Relaxed crystal structures

Na13Pb2 (P-1), relaxed in r2SCAN:
{"group": "P-1", "cell": {"a": 6.23, "b": 9.353, "c": 9.211, "alpha": 67.51, "beta": 81.63, "gamma": 87.22}, "sites": [["Na", "1a", 0, 0, 0], ["Na", "2i", 0.1372, 0.7322, 0.5037], ["Na", "2i", 0.2255, 0.1849, 0.1966], ["Na", "2i", 0.2352, 0.5941, 0.9303], ["Na", "2i", 0.3061, 0.0434, 0.643], ["Na", "2i", 0.3515, 0.4433, 0.3848], ["Na", "2i", 0.4354, 0.7969, 0.1333], ["Pb", "2i", 0.1056, 0.3569, 0.7628]]}

Cs3NaPb4 (Cmcm), relaxed in HSEsol:
{"group": "Cmcm", "cell": {"a": 7.288, "b": 17.306, "c": 11.041}, "sites": [["Cs", "4c", 0, 0.2372, 0.25], ["Cs", "8f", 0, 0.389, 0.5551], ["Na", "4a", 0, 0, 0], ["Pb", "8f", 0, 0.1732, 0.6136], ["Pb", "8g", 0.2194, 0.951, 0.25]]}
